Relaxed structures: Fd-3m LaRh2(100) on Fm-3m YSb(100)

5 cells of LaRh2(100) on 8 of YSb(100), with [031] along [001]; the film is strained by +2.7% and +2.7% in the plane and −3.6% along its normal. The learned potential PET-MAD placed the film on the substrate, for up to three pairs of terminations. DFT then relaxed up to 6 Å on each side of the interface, with the rest of the substrate held and the rest of the film rigid, and the same atoms of each slab alone.

The interface (35 La, 70 Rh, 32 Sb and 32 Y atoms), relaxed in r2SCAN+rVV10:
169
Lattice="8.7574 8.7574 0 -8.7574 8.7574 0 0 0 38.4" pbc="T T F"
Sb -0.003 0.008 7.567
Sb -4.381 4.386 7.567
Sb -0.003 4.386 7.567
Sb 4.376 4.386 7.567
Sb -4.381 8.765 7.567
Sb -0.003 8.765 7.567
Sb 4.376 8.765 7.567
Sb -0.003 13.144 7.567
Y -2.193 2.198 7.816
Y 2.186 2.198 7.816
Y -6.572 6.577 7.816
Y -2.193 6.577 7.816
Y 2.186 6.577 7.816
Y 6.564 6.577 7.816
Y -2.193 10.955 7.816
Y 2.185 10.955 7.816
Y 0.001 0.006 10.725
Y -4.378 4.385 10.725
Y 0.001 4.385 10.725
Y 4.379 4.385 10.725
Y -4.378 8.764 10.725
Y 0.001 8.764 10.725
Y 4.379 8.764 10.725
Y 0.001 13.142 10.725
Sb -2.191 2.196 10.806
Sb 2.188 2.196 10.806
Sb -6.569 6.575 10.806
Sb -2.191 6.575 10.806
Sb 2.188 6.575 10.806
Sb 6.567 6.575 10.806
Sb -2.191 10.953 10.806
Sb 2.188 10.953 10.806
Y -2.191 2.243 13.846
Sb -4.404 4.409 13.844
Sb -4.376 8.783 13.794
Sb 4.389 8.784 13.811
Sb 8.711 8.773 13.804
Sb -4.372 13.111 13.793
Sb 0.001 13.161 13.752
Y 2.148 2.194 13.864
Y 2.209 6.549 13.9
Y -6.581 6.621 13.882
Y -2.188 6.589 13.906
Y 6.545 6.558 13.895
Sb 0.026 8.738 13.911
Y -2.157 10.939 13.857
Y 2.18 10.966 13.887
Sb -0.002 4.407 13.965
Y -0.029 13.225 16.746
Y 8.665 8.72 16.848
Y -4.383 8.862 16.847
Y 4.615 9.003 16.784
Y -4.278 12.941 16.824
Sb -2.063 2.484 16.935
Y 4.03 13.048 16.883
Sb 2.116 2.135 17
Sb -6.612 6.684 17.033
Sb 2.619 6.661 16.978
Sb -2.042 10.933 16.959
Sb -2.465 6.459 17.073
Y 0.01 8.449 17.052
Sb 1.985 10.779 17.109
Y 0.164 4.621 17.258
Sb 6.528 6.576 17.392
Rh -0.03 1.932 18.685
Rh -2.017 13.043 18.928
Rh 4.317 5.712 18.994
Rh -6.28 8.757 18.973
Rh 0.777 12.173 19.14
Rh -0.968 6.947 19.158
Rh -3.668 7.707 19.195
Rh 5.922 10.491 19.243
Rh 3.443 11.378 19.163
Rh 1.575 6.11 19.27
La 0.374 15.15 19.82
La -2.995 4.691 19.945
La 2.35 3.189 19.979
La 3.589 8.39 19.98
La -1.701 10.039 19.969
Rh -2.596 14.889 20.819
Rh -5.516 6.978 20.869
Rh 6.853 8.738 20.882
Rh -4.587 9.615 20.906
Rh 1.588 10.466 20.942
Rh -3.676 12.317 20.899
Rh 2.516 13.1 20.893
Rh -0.995 2.573 21.009
Rh -0.14 5.186 20.96
Rh 0.643 7.876 20.979
La -7.629 9.21 21.666
La -0.659 12.688 21.817
La 2.968 5.72 21.927
La -2.409 7.438 21.873
La 4.671 10.934 22.022
Rh -4.527 5.244 22.704
Rh 5.131 7.853 22.688
Rh 2.48 8.753 22.746
Rh -2.781 10.517 22.729
Rh 1.584 14.862 22.725
Rh -1.005 15.747 22.734
Rh 0.736 3.478 22.762
Rh -1.913 4.364 22.753
Rh -0.151 9.635 22.758
Rh -5.393 11.368 22.779
La -5.034 8.318 23.607
La 1.981 11.846 23.644
La -3.202 13.569 23.649
La 0.269 6.565 23.668
La 7.357 10.003 23.663
Rh 1.601 1.741 24.586
Rh 2.469 4.365 24.583
Rh -2.785 6.116 24.583
Rh 3.352 6.996 24.586
Rh -1.902 8.747 24.586
Rh 4.22 9.619 24.583
Rh -1.034 11.371 24.583
Rh 5.104 12.25 24.586
Rh -0.151 14.001 24.586
Rh 0.717 16.625 24.583
La -0.592 3.925 25.502
La 6.414 7.428 25.502
La 1.16 9.179 25.502
La -4.095 10.93 25.502
La 2.911 14.433 25.502
Rh -0.154 0.859 26.436
Rh 4.231 5.237 26.43
Rh 1.598 6.114 26.436
Rh -1.023 6.988 26.43
Rh -3.657 7.865 26.436
Rh -6.277 8.74 26.43
Rh 5.983 10.491 26.43
Rh 3.349 11.368 26.436
Rh 0.729 12.242 26.43
Rh -1.905 13.12 26.436
La 2.037 3.051 27.288
La -3.217 4.803 27.288
La 3.788 8.306 27.288
La -1.466 10.057 27.288
La 0.286 15.312 27.288
Rh -1.029 2.609 28.3
Rh -0.157 5.236 28.297
Rh 5.977 6.112 28.3
Rh -5.412 6.987 28.297
Rh 0.723 7.864 28.3
Rh 6.848 8.739 28.297
Rh -4.532 9.615 28.3
Rh 1.594 10.49 28.297
Rh -3.66 12.242 28.297
Rh 2.474 13.118 28.3
La 2.911 5.673 29.052
La -2.343 7.425 29.052
La -7.598 9.176 29.052
La 4.663 10.928 29.052
La -0.592 12.679 29.052
Rh 0.81 3.459 30.016
Rh -1.995 4.388 30.019
Rh -4.444 5.21 30.016
Rh 5.011 7.891 30.019
Rh 2.561 8.713 30.016
Rh -0.243 9.642 30.019
Rh -2.693 10.465 30.016
Rh -5.498 11.394 30.019
Rh 1.508 14.897 30.019
Rh -0.942 15.719 30.016
La 0.288 6.549 30.831
La -4.967 8.301 30.831
La 7.294 10.052 30.831
La 2.039 11.804 30.831
La -3.215 13.555 30.831

The strained slab of Fd-3m LaRh2(100) alone (35 La and 70 Rh atoms), relaxed in r2SCAN+rVV10:
105
Lattice="8.7574 8.7574 0 -8.7574 8.7574 0 0 0 25.6" pbc="T T F"
Rh -0.121 0.877 7.025
Rh 4.175 5.274 7.023
Rh 1.631 6.133 7.025
Rh -1.084 7.026 7.024
Rh -3.626 7.886 7.025
Rh -6.334 8.78 7.025
Rh 5.924 10.532 7.023
Rh 3.38 11.386 7.025
Rh 0.672 12.28 7.024
Rh -1.871 13.139 7.026
La 2.022 3.08 7.4
La -3.223 4.828 7.401
La 3.767 8.337 7.403
La -1.483 10.087 7.401
La 0.258 15.343 7.402
Rh -1.03 2.684 8.673
Rh -0.176 5.222 8.673
Rh 5.974 6.188 8.672
Rh -5.432 6.973 8.671
Rh 0.72 7.938 8.673
Rh 6.828 8.727 8.672
Rh -4.532 9.693 8.672
Rh 1.573 10.475 8.671
Rh -3.68 12.229 8.672
Rh 2.473 13.195 8.671
La 2.901 5.706 9.533
La -2.354 7.458 9.533
La -7.607 9.209 9.533
La 4.653 10.962 9.533
La -0.601 12.712 9.533
Rh 0.773 3.493 10.414
Rh -1.972 4.412 10.419
Rh -4.482 5.246 10.414
Rh 5.033 7.916 10.419
Rh 2.523 8.748 10.415
Rh -0.221 9.667 10.42
Rh -2.73 10.5 10.415
Rh -5.475 11.418 10.42
Rh 1.53 14.921 10.419
Rh -0.98 15.755 10.415
La 0.273 6.58 11.362
La -4.981 8.331 11.362
La 7.28 10.083 11.362
La 2.025 11.835 11.362
La -3.229 13.586 11.362
Rh 1.59 1.769 12.321
Rh 2.458 4.393 12.318
Rh -2.796 6.145 12.318
Rh 3.342 7.024 12.321
Rh -1.913 8.775 12.321
Rh 4.21 9.648 12.318
Rh -1.045 11.399 12.318
Rh 5.093 12.278 12.321
Rh -0.161 14.03 12.321
Rh 0.707 16.654 12.318
La -0.602 3.953 13.238
La 6.404 7.456 13.238
La 1.149 9.207 13.238
La -4.105 10.959 13.238
La 2.901 14.462 13.238
Rh -0.164 0.888 14.172
Rh 4.221 5.265 14.166
Rh 1.587 6.142 14.172
Rh -1.034 7.016 14.166
Rh -3.667 7.894 14.172
Rh -6.288 8.768 14.166
Rh 5.972 10.519 14.166
Rh 3.339 11.396 14.172
Rh 0.718 12.271 14.166
Rh -1.916 13.148 14.172
La 2.026 3.08 15.024
La -3.228 4.831 15.024
La 3.778 8.334 15.024
La -1.477 10.086 15.024
La 0.275 15.34 15.024
Rh -1.04 2.638 16.035
Rh -0.168 5.264 16.033
Rh 5.966 6.141 16.035
Rh -5.423 7.015 16.033
Rh 0.712 7.892 16.035
Rh 6.838 8.767 16.033
Rh -4.543 9.643 16.035
Rh 1.583 10.518 16.033
Rh -3.671 12.27 16.033
Rh 2.463 13.146 16.035
La 2.901 5.702 16.787
La -2.354 7.453 16.787
La -7.608 9.204 16.787
La 4.652 10.956 16.787
La -0.603 12.707 16.787
Rh 0.799 3.487 17.751
Rh -2.005 4.416 17.755
Rh -4.455 5.239 17.751
Rh 5.001 7.919 17.755
Rh 2.551 8.741 17.751
Rh -0.254 9.671 17.755
Rh -2.704 10.493 17.751
Rh -5.508 11.422 17.755
Rh 1.498 14.925 17.755
Rh -0.952 15.747 17.751
La 0.277 6.578 18.567
La -4.977 8.329 18.567
La 7.283 10.081 18.567
La 2.029 11.832 18.567
La -3.226 13.584 18.567

The interface (35 La, 70 Rh, 32 Sb and 32 Y atoms), relaxed in r2SCAN+rVV10:
169
Lattice="8.7574 8.7574 0 -8.7574 8.7574 0 0 0 38.4" pbc="T T F"
Sb -0.003 0.008 7.309
Sb -4.381 4.386 7.309
Sb -0.003 4.386 7.309
Sb 4.376 4.386 7.309
Sb -4.381 8.765 7.309
Sb -0.003 8.765 7.309
Sb 4.376 8.765 7.309
Sb -0.003 13.144 7.309
Y -2.193 2.198 7.558
Y 2.186 2.198 7.558
Y -6.572 6.577 7.558
Y -2.193 6.577 7.558
Y 2.186 6.577 7.558
Y 6.564 6.577 7.558
Y -2.193 10.955 7.558
Y 2.185 10.955 7.558
Y 0.001 0.006 10.467
Sb -2.191 2.196 10.547
Sb 2.188 2.196 10.547
Y -4.378 4.385 10.467
Y 0.001 4.385 10.467
Y 4.379 4.385 10.467
Sb -6.569 6.575 10.547
Sb -2.191 6.575 10.547
Sb 2.188 6.575 10.547
Sb 6.567 6.575 10.547
Y -4.378 8.764 10.467
Y 0.001 8.764 10.467
Y 4.379 8.764 10.467
Sb -2.191 10.953 10.547
Sb 2.188 10.953 10.547
Y 0.001 13.142 10.467
Sb -8.671 8.742 13.52
Sb 4.401 8.756 13.5
Y 2.245 15.262 13.5
Y -2.194 2.208 13.6
Y 2.207 2.217 13.591
Sb 0.009 4.394 13.614
Sb 4.378 4.396 13.562
Y -2.179 10.931 13.579
Y 2.203 10.948 13.609
Sb 0.036 13.133 13.552
Y -2.149 15.32 13.595
Y -2.226 6.567 13.662
Y 2.184 6.603 13.659
Sb -0.021 8.744 13.703
Sb -4.428 8.756 13.682
Sb 4.375 13.121 13.674
Y -8.438 8.693 16.475
Y 4.653 8.702 16.477
Y -0.122 4.526 16.636
Y 4.384 4.469 16.612
Sb -2.231 11.007 16.599
Y 0.077 13.019 16.598
Sb -1.866 2.031 16.656
Sb 2.215 10.769 16.695
Sb -1.985 15.287 16.689
Sb -2.537 6.426 16.794
Sb 2.252 6.696 16.843
Y -4.435 9 16.795
Y -0.152 8.759 17.034
Sb 2.149 2.406 17.541
Y 4.48 12.587 17.802
Sb 1.865 14.869 18.306
Rh 4.634 6.571 18.381
Rh -6.391 8.679 18.594
Rh -0.727 6.728 18.797
Rh 1.089 11.919 18.853
Rh 5.886 10.293 18.977
La 7.796 7.96 19.515
La 3.082 9.409 19.496
La 1.617 5.056 19.607
La -1.939 11.827 19.627
La -3.84 6.921 19.707
Rh 1.699 1.872 20.323
Rh 2.841 13.264 20.28
Rh -4.446 9.678 20.414
Rh 0.107 14.003 20.376
Rh -0.947 2.627 20.515
Rh -3.494 3.498 20.503
Rh 0.882 7.88 20.524
Rh -1.64 8.766 20.464
Rh -2.646 14.771 20.503
Rh 3.616 6.862 20.7
La -1.274 5.54 21.33
La -6.686 7.532 21.404
La 0.585 10.831 21.398
La -4.735 12.555 21.456
La 5.642 9.135 21.667
Rh 0.029 0.903 22.237
Rh -2.598 10.546 22.25
Rh 3.477 11.43 22.216
Rh 0.923 3.491 22.268
Rh -4.35 5.3 22.269
Rh -3.471 7.948 22.326
Rh -1.609 13.111 22.296
Rh -0.829 15.738 22.275
Rh 1.743 6.119 22.367
Rh 2.653 8.716 22.376
La -0.455 8.271 23.207
La -5.693 10.047 23.247
La 1.369 13.557 23.187
La -2.151 3.1 23.258
La 4.872 6.457 23.313
Rh 2.664 4.375 24.136
Rh 0.043 5.247 24.142
Rh -2.591 6.126 24.136
Rh -5.212 6.998 24.142
Rh -7.845 7.878 24.136
Rh 7.048 8.75 24.142
Rh 4.415 9.629 24.136
Rh 1.794 10.501 24.142
Rh -0.839 11.381 24.136
Rh -3.46 12.253 24.142
La 0.478 2.186 25.06
La 2.229 7.441 25.06
La -3.025 9.192 25.06
La 3.981 12.695 25.06
La -1.274 14.447 25.06
Rh -1.708 4.378 25.981
Rh 4.414 5.251 25.978
Rh -0.841 7.002 25.978
Rh 5.297 7.881 25.981
Rh -6.095 8.754 25.978
Rh 0.043 9.633 25.981
Rh 6.165 10.505 25.978
Rh -5.211 11.384 25.981
Rh 0.911 12.257 25.978
Rh 1.794 14.887 25.981
La 1.263 4.844 26.905
La -3.992 6.595 26.905
La 8.269 8.347 26.905
La 3.014 10.098 26.905
La -2.24 11.85 26.905
Rh -0.823 2.628 27.83
Rh 0.928 7.883 27.83
Rh -4.326 9.634 27.83
Rh 2.68 13.137 27.83
Rh -2.575 14.889 27.83
Rh -3.377 3.467 27.896
Rh 3.629 6.97 27.896
Rh -1.626 8.721 27.896
Rh -6.88 10.473 27.896
Rh 0.126 13.976 27.896
La 3.835 4.042 28.746
La -1.419 5.794 28.746
La -6.673 7.545 28.746
La 5.587 9.296 28.746
La 0.333 11.048 28.746
Rh 0.942 3.517 29.549
Rh -4.312 5.268 29.549
Rh 2.693 8.771 29.549
Rh -2.561 10.522 29.549
Rh -0.809 15.777 29.549
Rh -0.017 0.871 29.595
Rh 1.735 6.125 29.595
Rh -3.519 7.877 29.595
Rh 3.486 11.38 29.595
Rh -1.768 13.131 29.595
La -1.826 3.063 30.834
La 5.18 6.566 30.834
La -0.075 8.317 30.834
La -5.329 10.069 30.834
La 1.677 13.572 30.834
Rh -0.302 5.171 31.118
Rh -5.556 6.923 31.118
Rh 6.704 8.674 31.118
Rh 1.45 10.425 31.118
Rh -3.805 12.177 31.118

The strained slab of Fd-3m LaRh2(100) alone (35 La and 70 Rh atoms), relaxed in r2SCAN+rVV10:
105
Lattice="8.7574 8.7574 0 -8.7574 8.7574 0 0 0 25.6" pbc="T T F"
Rh 5.316 7.966 6.733
Rh 6.181 10.307 6.699
Rh -0.744 6.646 6.804
Rh -5.842 8.407 6.784
Rh 0.504 12.008 6.795
La -3.886 6.982 7.004
La -1.917 11.973 7.145
La 1.327 5.241 7.166
La 8.392 8.451 7.216
La 3.153 10.078 7.218
Rh -0.842 2.595 8.312
Rh 3.558 6.951 8.296
Rh 0.908 7.947 8.348
Rh -1.685 8.728 8.285
Rh -6.936 10.439 8.289
Rh 5.269 12.17 8.283
Rh 2.599 13.024 8.275
Rh -2.614 14.873 8.305
Rh -4.309 9.778 8.359
Rh 0.079 14.029 8.371
La -1.447 5.516 9.175
La -6.55 7.26 9.22
La -4.783 12.652 9.179
La 5.736 9.161 9.279
La 0.471 10.764 9.277
Rh 0.946 3.563 9.985
Rh -4.356 5.292 9.976
Rh -2.516 10.578 10.036
Rh -0.837 15.827 10.031
Rh 0.052 0.869 10.066
Rh 1.772 6.116 10.07
Rh -3.456 7.906 10.068
Rh 2.732 8.766 10.054
Rh 3.553 11.362 10.071
Rh -1.703 13.129 10.08
La -2.156 3.019 11.044
La 4.856 6.521 11.02
La -0.428 8.2 11.014
La -5.664 10.023 10.977
La 1.35 13.493 11.014
Rh 2.678 4.365 11.926
Rh 0.057 5.237 11.932
Rh -2.576 6.117 11.926
Rh -5.197 6.988 11.932
Rh -7.83 7.868 11.926
Rh 7.063 8.74 11.932
Rh 4.43 9.62 11.926
Rh 1.809 10.491 11.932
Rh -0.824 11.371 11.926
Rh -3.446 12.243 11.932
La 0.493 2.176 12.85
La 2.244 7.431 12.85
La -3.01 9.182 12.85
La 3.996 12.685 12.85
La -1.259 14.437 12.85
Rh -1.694 4.368 13.771
Rh 4.429 5.241 13.768
Rh -0.826 6.992 13.768
Rh 5.312 7.871 13.771
Rh -6.08 8.744 13.768
Rh 0.058 9.623 13.771
Rh 6.18 10.495 13.768
Rh -5.197 11.374 13.771
Rh 0.926 12.247 13.768
Rh 1.809 14.877 13.771
La 1.277 4.834 14.695
La -3.977 6.585 14.695
La 8.283 8.337 14.695
La 3.029 10.088 14.695
La -2.225 11.84 14.695
Rh -0.809 2.619 15.62
Rh 0.943 7.873 15.62
Rh -4.312 9.624 15.62
Rh 2.694 13.127 15.62
Rh -2.56 14.879 15.62
Rh -3.362 3.457 15.685
Rh 3.643 6.96 15.685
Rh -1.611 8.711 15.685
Rh -6.865 10.463 15.685
Rh 0.14 13.966 15.685
La 3.85 4.032 16.536
La -1.404 5.784 16.536
La -6.659 7.535 16.536
La 5.602 9.287 16.536
La 0.347 11.038 16.536
Rh 0.957 3.507 17.339
Rh -4.298 5.258 17.339
Rh 2.708 8.761 17.339
Rh -2.546 10.512 17.339
Rh -0.795 15.767 17.339
Rh -0.002 0.861 17.385
Rh 1.75 6.115 17.385
Rh -3.505 7.867 17.385
Rh 3.501 11.37 17.385
Rh -1.753 13.121 17.385
La -1.811 3.053 18.624
La 5.195 6.556 18.624
La -0.06 8.307 18.624
La -5.314 10.059 18.624
La 1.692 13.562 18.624
Rh -0.287 5.161 18.907
Rh -5.541 6.913 18.907
Rh 6.719 8.664 18.907
Rh 1.465 10.416 18.907
Rh -3.79 12.167 18.907

The interface (35 La, 70 Rh, 32 Sb and 32 Y atoms), relaxed in r2SCAN+rVV10:
169
Lattice="8.7574 8.7574 0 -8.7574 8.7574 0 0 0 38.4" pbc="T T F"
Sb -0.003 0.008 7.646
Sb -4.381 4.386 7.646
Sb -0.003 4.386 7.646
Sb 4.376 4.386 7.646
Sb -4.381 8.765 7.646
Sb -0.003 8.765 7.646
Sb 4.376 8.765 7.646
Sb -0.003 13.144 7.646
Y -2.193 2.198 7.895
Y 2.186 2.198 7.895
Y -6.572 6.577 7.895
Y -2.193 6.577 7.895
Y 2.186 6.577 7.895
Y 6.564 6.577 7.895
Y -2.193 10.955 7.895
Y 2.185 10.955 7.895
Y 0.001 0.006 10.804
Y -4.378 4.385 10.804
Y 0.001 4.385 10.804
Y 4.379 4.385 10.804
Y -4.378 8.764 10.804
Y 0.001 8.764 10.804
Y 4.379 8.764 10.804
Y 0.001 13.142 10.804
Sb -2.191 2.196 10.884
Sb 2.188 2.196 10.884
Sb -6.569 6.575 10.884
Sb -2.191 6.575 10.884
Sb 2.188 6.575 10.884
Sb 6.567 6.575 10.884
Sb -2.191 10.953 10.884
Sb 2.188 10.953 10.884
Y 2.19 2.191 13.797
Sb -4.37 4.375 13.793
Sb -0.005 8.766 13.805
Sb 4.383 8.784 13.921
Sb -0.004 13.112 13.921
Y -2.127 2.178 13.98
Sb 0.007 4.405 13.969
Sb 4.373 4.396 13.976
Y -2.187 6.572 13.982
Y 2.211 6.556 13.99
Y 6.568 6.568 13.954
Sb -4.384 8.732 13.967
Y 2.191 10.949 13.994
Y -2.25 10.958 13.983
Y 2.168 15.338 13.987
Sb 0.005 17.498 13.976
Y 4.362 13.13 16.642
Y 0.055 8.791 16.662
Sb -6.572 10.936 16.672
Y 4.474 8.998 16.936
Y -0.1 12.879 16.935
Sb -2.193 15.314 17.009
Y 0.109 4.492 17.129
Y -4.492 8.627 17.124
Y -8.733 8.777 17.191
Y -4.41 13.095 17.192
Sb -2.065 2.266 17.25
Sb -2.183 6.567 17.27
Sb 2.186 6.71 17.323
Sb -2.317 10.851 17.26
Sb 2.191 15.165 17.316
Sb 2.211 10.965 17.447
La -3.207 4.237 19.508
La 4.467 7.117 19.477
La -1.179 8.864 19.515
La -0.087 14.761 19.469
La -6.573 10.935 19.62
Rh 1.924 5.167 19.694
Rh -6.318 7.921 19.69
Rh 6.105 9.745 19.702
Rh -1.75 12.107 19.714
Rh -0.823 5.879 19.846
Rh -3.565 7.189 19.822
Rh 3.475 10.353 19.783
Rh 0.865 11.44 19.761
Rh 8.535 8.791 20.08
Rh -4.178 13.027 20.081
La 1.654 8.202 20.8
La 2.688 13.567 20.768
La -0.564 3.065 20.984
La -3.854 9.975 20.989
La -2.195 15.269 21.549
Rh -0.822 10.483 21.731
Rh 5.167 11.348 21.721
Rh 2.593 3.555 21.845
Rh -2.689 5.268 21.822
Rh 3.5 6.083 21.82
Rh -1.717 7.799 21.812
Rh 4.461 8.767 21.768
Rh -6.993 9.519 21.831
Rh -0.082 13.053 21.752
Rh 0.876 15.738 21.828
La 0.45 5.696 22.691
La -4.862 7.34 22.683
La 2.175 10.898 22.682
La 7.456 9.271 22.85
La -3.104 12.526 22.854
Rh 0.857 2.606 23.64
Rh -1.783 3.467 23.618
Rh 2.593 7.89 23.608
Rh 0.029 8.723 23.595
Rh -2.621 9.581 23.623
Rh -5.262 10.444 23.641
Rh 4.325 13.086 23.597
Rh 1.77 13.915 23.604
Rh -0.81 14.803 23.748
Rh 5.172 7.003 23.75
La 3.055 4.776 24.567
La -2.199 6.528 24.567
La -7.454 8.279 24.567
La 4.806 10.031 24.567
La -0.448 11.782 24.567
Rh -0.883 1.714 25.488
Rh -0.015 4.338 25.485
Rh -5.269 6.089 25.485
Rh 0.869 6.968 25.488
Rh 6.991 7.841 25.485
Rh -4.386 8.72 25.488
Rh 1.737 9.592 25.485
Rh -3.518 11.344 25.485
Rh 2.62 12.223 25.488
Rh -2.634 13.974 25.488
La -3.08 3.898 26.462
La 3.926 7.401 26.462
La -1.328 9.153 26.462
La -6.582 10.904 26.462
La 0.424 14.407 26.462
Rh 1.703 5.223 27.355
Rh -0.838 6.069 27.364
Rh -3.552 6.975 27.355
Rh -6.093 7.82 27.364
Rh 8.709 8.726 27.355
Rh 6.168 9.572 27.364
Rh 3.454 10.478 27.355
Rh 0.913 11.323 27.364
Rh -1.8 12.229 27.355
Rh -4.341 13.075 27.364
La -0.451 3.024 28.272
La 1.3 8.278 28.272
La -3.954 10.03 28.272
La 3.051 13.533 28.272
La -2.203 15.284 28.272
Rh 2.641 3.537 29.171
Rh -2.614 5.288 29.171
Rh 3.465 6.006 29.177
Rh -1.789 7.758 29.177
Rh 4.392 8.791 29.171
Rh -7.043 9.509 29.177
Rh -0.862 10.543 29.171
Rh 5.217 11.261 29.177
Rh -0.038 13.012 29.177
Rh 0.889 15.797 29.171
La 0.432 5.649 30.399
La -4.822 7.4 30.399
La 7.438 9.152 30.399
La 2.183 10.903 30.399
La -3.071 12.655 30.399
Rh 0.814 2.6 30.776
Rh -1.704 3.438 30.774
Rh 5.302 6.941 30.774
Rh 2.566 7.855 30.776
Rh 0.047 8.693 30.774
Rh -2.689 9.606 30.776
Rh -5.207 10.444 30.774
Rh 4.317 13.109 30.776
Rh 1.799 13.947 30.774
Rh -0.937 14.861 30.776

The strained slab of Fd-3m LaRh2(100) alone (35 La and 70 Rh atoms), relaxed in r2SCAN+rVV10:
105
Lattice="8.7574 8.7574 0 -8.7574 8.7574 0 0 0 25.6" pbc="T T F"
La 2.498 3.089 6.87
La -2.766 4.801 6.901
La 4.234 8.289 6.905
La -1.026 10.044 6.907
La 0.731 15.299 6.897
Rh -0.818 6.021 7.949
Rh -6.076 7.763 7.947
Rh 6.184 9.514 7.948
Rh -4.316 13.034 7.946
Rh 1.652 5.201 7.951
Rh -3.606 6.945 7.956
Rh 8.654 8.683 7.951
Rh 3.4 10.442 7.957
Rh 0.931 11.269 7.951
Rh -1.852 12.195 7.954
La -0.464 2.92 8.915
La 1.274 8.189 8.927
La -3.996 9.942 8.919
La 3.031 13.435 8.921
La -2.22 15.191 8.926
Rh 3.513 6.137 9.685
Rh -1.748 7.888 9.685
Rh -7 9.635 9.682
Rh 5.268 11.389 9.681
Rh 0.011 13.138 9.685
Rh 2.641 3.506 9.806
Rh -2.611 5.254 9.813
Rh 4.393 8.758 9.817
Rh -0.866 10.51 9.816
Rh 0.892 15.761 9.814
La 0.41 5.589 10.765
La -4.843 7.342 10.765
La 7.418 9.094 10.767
La 2.163 10.845 10.767
La -3.091 12.597 10.767
Rh 0.863 2.57 11.572
Rh -1.76 3.433 11.572
Rh 5.244 6.936 11.576
Rh 2.612 7.822 11.574
Rh -0.013 8.688 11.576
Rh -2.644 9.574 11.572
Rh -5.267 10.441 11.574
Rh 4.368 13.076 11.574
Rh 1.743 13.941 11.573
Rh -0.887 14.827 11.576
La 3.059 4.771 12.521
La -2.195 6.522 12.521
La -7.45 8.274 12.521
La 4.811 10.025 12.521
La -0.444 11.777 12.521
Rh -0.879 1.708 13.442
Rh -0.011 4.332 13.439
Rh -5.265 6.084 13.439
Rh 0.873 6.963 13.442
Rh 6.995 7.835 13.439
Rh -4.381 8.714 13.442
Rh 1.741 9.587 13.439
Rh -3.514 11.338 13.439
Rh 2.624 12.217 13.442
Rh -2.63 13.969 13.442
La -3.075 3.893 14.416
La 3.931 7.396 14.416
La -1.324 9.147 14.416
La -6.578 10.899 14.416
La 0.428 14.402 14.416
Rh 1.707 5.218 15.31
Rh -0.834 6.064 15.318
Rh -3.547 6.969 15.31
Rh -6.088 7.815 15.318
Rh 8.713 8.721 15.31
Rh 6.172 9.566 15.318
Rh 3.458 10.472 15.31
Rh 0.918 11.318 15.318
Rh -1.796 12.224 15.31
Rh -4.337 13.069 15.318
La -0.447 3.019 16.226
La 1.304 8.273 16.226
La -3.95 10.024 16.226
La 3.056 13.527 16.226
La -2.199 15.279 16.226
Rh 2.645 3.531 17.125
Rh -2.609 5.283 17.125
Rh 3.47 6.001 17.131
Rh -1.785 7.752 17.131
Rh 4.396 8.786 17.125
Rh -7.039 9.504 17.131
Rh -0.858 10.537 17.125
Rh 5.221 11.255 17.131
Rh -0.033 13.007 17.131
Rh 0.893 15.792 17.125
La 0.436 5.643 18.354
La -4.818 7.395 18.354
La 7.442 9.146 18.354
La 2.187 10.898 18.354
La -3.067 12.649 18.354
Rh 0.819 2.595 18.731
Rh -1.7 3.433 18.728
Rh 5.306 6.936 18.728
Rh 2.57 7.849 18.731
Rh 0.052 8.687 18.728
Rh -2.684 9.601 18.731
Rh -5.203 10.439 18.728
Rh 4.322 13.104 18.731
Rh 1.803 13.942 18.728
Rh -0.933 14.855 18.731
